Relaxed structures: P63/mmc MoSe2(0001) on Pbcn MgNb2O6(100)

6 cells of MoSe2(0001) on 2 of MgNb2O6(100), with [1-100] along [010]; the film is strained by +1.0% and −0.9% in the plane and +0.2% along its normal. The learned potential PET-MAD placed the film on the substrate, for up to three pairs of terminations. DFT then relaxed up to 6 Å on each side of the interface, with the rest of the substrate held and the rest of the film rigid, and the same atoms of each slab alone.

The interface (12 Mg, 24 Mo, 24 Nb, 72 O and 48 Se atoms), relaxed in r2SCAN+rVV10:
180
Lattice="0 5.6844 0 -10.0287 0 0 0 0 60.48" pbc="T T F"
Mg -6.03 4.141 7.383
Mg -1.016 4.141 7.383
O -6.835 2.431 7.722
O -1.82 2.431 7.722
O -9.977 0.307 7.941
O -4.963 0.307 7.941
O -9.361 3.428 7.9
O -4.347 3.428 7.9
O -7.368 5.32 8
O -2.354 5.32 8
Nb -6.323 1.192 8.89
Nb -1.309 1.192 8.89
Nb -8.807 4.658 9.064
Nb -3.793 4.658 9.064
O -7.974 0.807 10.126
O -2.959 0.807 10.126
O -5.458 4.962 10.205
O -0.444 4.962 10.205
O -5.413 2.15 10.342
O -0.399 2.15 10.342
O -7.903 3.562 10.382
O -2.888 3.562 10.382
Nb -8.795 1.805 11.573
Nb -3.781 1.805 11.573
Nb -6.276 3.886 11.583
Nb -1.262 3.886 11.583
O -7.161 2.243 12.488
O -2.147 2.243 12.488
O -9.669 3.442 12.488
O -4.654 3.442 12.488
O -9.587 0.645 12.711
O -4.572 0.645 12.711
O -7.08 5.04 12.711
O -2.065 5.04 12.711
Mg -6.268 0.938 13.832
Mg -1.254 0.938 13.832
Mg -8.775 4.747 13.832
Mg -3.761 4.747 13.832
O -7.963 0.645 14.953
O -2.949 0.645 14.953
O -5.456 5.04 14.953
O -0.442 5.04 14.953
O -5.375 2.243 15.176
O -0.36 2.243 15.176
O -7.882 3.442 15.176
O -2.867 3.442 15.176
Nb -8.765 1.794 16.088
Nb -3.751 1.794 16.088
Nb -6.258 3.89 16.088
Nb -1.244 3.89 16.088
O -7.118 2.14 17.288
O -2.104 2.14 17.288
O -9.625 3.544 17.288
O -4.611 3.544 17.288
O -9.625 0.702 17.454
O -4.611 0.702 17.454
O -7.118 4.982 17.454
O -2.104 4.982 17.454
Nb -6.258 1.048 18.654
Nb -1.244 1.048 18.654
Nb -8.765 4.636 18.654
Nb -3.751 4.636 18.654
O -7.882 0.6 19.566
O -2.867 0.6 19.566
O -5.375 5.085 19.566
O -0.36 5.085 19.566
O -5.456 2.197 19.79
O -0.442 2.197 19.79
O -7.963 3.487 19.79
O -2.949 3.487 19.79
Mg -8.775 1.904 20.91
Mg -3.761 1.904 20.91
Mg -6.268 3.78 20.91
Mg -1.254 3.78 20.91
O -7.08 2.197 22.031
O -2.065 2.197 22.031
O -9.587 3.487 22.031
O -4.572 3.487 22.031
O -9.669 0.6 22.255
O -4.654 0.6 22.255
O -7.161 5.085 22.255
O -2.147 5.085 22.255
Nb -6.285 1.042 23.171
Nb -1.274 1.04 23.168
Nb -8.785 4.639 23.157
Nb -3.771 4.637 23.159
O -7.917 0.699 24.394
O -2.903 0.691 24.394
O -5.389 4.972 24.359
O -0.377 4.973 24.359
O -2.947 3.547 24.531
O -7.958 3.567 24.541
O -5.457 2.049 24.616
O -0.449 2.058 24.604
Nb -6.294 3.881 25.684
Nb -1.305 3.889 25.674
Nb -8.841 1.67 25.825
Nb -3.813 1.652 25.843
O -9.898 3.219 26.742
O -4.857 3.214 26.745
O -7.476 2.543 26.799
O -2.455 2.537 26.816
O -6.853 5.12 26.837
O -1.882 5.138 26.807
O -9.365 0.424 26.985
O -4.35 0.423 27.015
Mg -8.547 4.398 27.366
Mg -3.536 4.393 27.452
Se -6.756 1.539 29.93
Se -0.09 1.548 29.944
Se -3.418 1.546 29.961
Se -8.441 4.381 30.02
Se -5.083 4.393 29.966
Se -1.754 4.387 29.97
Mo -8.435 0.632 31.614
Mo -5.098 0.611 31.616
Mo -1.746 0.607 31.622
Mo -6.745 3.424 31.611
Mo -3.419 3.443 31.63
Mo -0.1 3.428 31.627
Se -6.763 1.546 33.277
Se -3.423 1.542 33.277
Se -0.079 1.542 33.284
Se -8.431 4.387 33.255
Se -5.095 4.388 33.272
Se -1.753 4.388 33.283
Se -8.433 0.595 36.456
Se -5.09 0.595 36.456
Se -1.747 0.595 36.456
Se -6.761 3.437 36.456
Se -3.418 3.437 36.456
Se -0.076 3.437 36.456
Mo -6.761 1.536 38.115
Mo -3.418 1.536 38.115
Mo -0.076 1.536 38.115
Mo -8.433 4.378 38.115
Mo -5.09 4.378 38.115
Mo -1.747 4.378 38.115
Se -8.433 0.595 39.774
Se -5.09 0.595 39.774
Se -1.747 0.595 39.774
Se -6.761 3.437 39.774
Se -3.419 3.437 39.774
Se -0.076 3.437 39.774
Se -6.761 1.538 43.035
Se -3.418 1.538 43.035
Se -0.075 1.538 43.035
Se -8.433 4.38 43.035
Se -5.09 4.38 43.035
Se -1.747 4.38 43.035
Mo -8.433 0.596 44.694
Mo -5.09 0.596 44.694
Mo -1.747 0.596 44.694
Mo -6.761 3.439 44.694
Mo -3.418 3.439 44.694
Mo -0.075 3.439 44.694
Se -6.761 1.538 46.352
Se -3.418 1.538 46.352
Se -0.075 1.538 46.352
Se -8.433 4.38 46.352
Se -5.09 4.38 46.352
Se -1.747 4.38 46.352
Se -8.43 0.604 49.636
Se -5.087 0.604 49.636
Se -1.744 0.604 49.636
Se -6.759 3.446 49.636
Se -3.416 3.446 49.636
Se -0.073 3.446 49.636
Mo -6.758 1.544 51.285
Mo -3.415 1.544 51.285
Mo -0.072 1.544 51.285
Mo -8.429 4.386 51.285
Mo -5.087 4.386 51.285
Mo -1.744 4.386 51.285
Se -8.428 0.605 52.938
Se -5.085 0.605 52.938
Se -1.742 0.605 52.938
Se -6.756 3.447 52.938
Se -3.413 3.447 52.938
Se -0.07 3.447 52.938

The strained slab of P63/mmc MoSe2(0001) alone (24 Mo and 48 Se atoms), relaxed in r2SCAN+rVV10:
72
Lattice="0 5.6844 0 -10.0287 0 0 0 0 38.4" pbc="T T F"
Se -6.778 1.573 7.678
Se -3.435 1.573 7.678
Se -0.092 1.573 7.678
Se -8.449 4.415 7.678
Se -5.106 4.415 7.678
Se -1.763 4.415 7.678
Mo -8.449 0.632 9.332
Mo -5.106 0.632 9.332
Mo -1.764 0.632 9.332
Mo -6.778 3.474 9.332
Mo -3.435 3.474 9.332
Mo -0.092 3.474 9.332
Se -6.778 1.573 10.988
Se -3.435 1.573 10.988
Se -0.092 1.573 10.988
Se -8.449 4.415 10.988
Se -5.106 4.415 10.988
Se -1.763 4.415 10.988
Se -8.449 0.639 14.26
Se -5.106 0.639 14.26
Se -1.764 0.639 14.26
Se -6.778 3.481 14.26
Se -3.435 3.481 14.26
Se -0.092 3.481 14.26
Mo -6.778 1.58 15.918
Mo -3.435 1.58 15.918
Mo -0.092 1.58 15.918
Mo -8.449 4.422 15.918
Mo -5.106 4.422 15.918
Mo -1.764 4.422 15.918
Se -8.449 0.639 17.577
Se -5.106 0.639 17.577
Se -1.764 0.639 17.577
Se -6.778 3.481 17.577
Se -3.435 3.481 17.577
Se -0.092 3.481 17.577
Se -6.778 1.582 20.839
Se -3.435 1.582 20.839
Se -0.092 1.582 20.839
Se -8.449 4.424 20.839
Se -5.106 4.424 20.839
Se -1.763 4.424 20.839
Mo -8.449 0.64 22.497
Mo -5.106 0.64 22.497
Mo -1.763 0.64 22.497
Mo -6.778 3.483 22.497
Mo -3.435 3.483 22.497
Mo -0.092 3.483 22.497
Se -6.778 1.582 24.156
Se -3.435 1.582 24.156
Se -0.092 1.582 24.156
Se -8.449 4.424 24.156
Se -5.106 4.424 24.156
Se -1.764 4.424 24.156
Se -8.447 0.648 27.44
Se -5.104 0.648 27.44
Se -1.761 0.648 27.44
Se -6.775 3.49 27.44
Se -3.432 3.49 27.44
Se -0.089 3.49 27.44
Mo -6.774 1.588 29.088
Mo -3.432 1.588 29.088
Mo -0.089 1.588 29.088
Mo -8.446 4.431 29.088
Mo -5.103 4.431 29.088
Mo -1.76 4.431 29.088
Se -8.444 0.649 30.742
Se -5.101 0.649 30.742
Se -1.758 0.649 30.742
Se -6.773 3.491 30.742
Se -3.43 3.491 30.742
Se -0.087 3.491 30.742
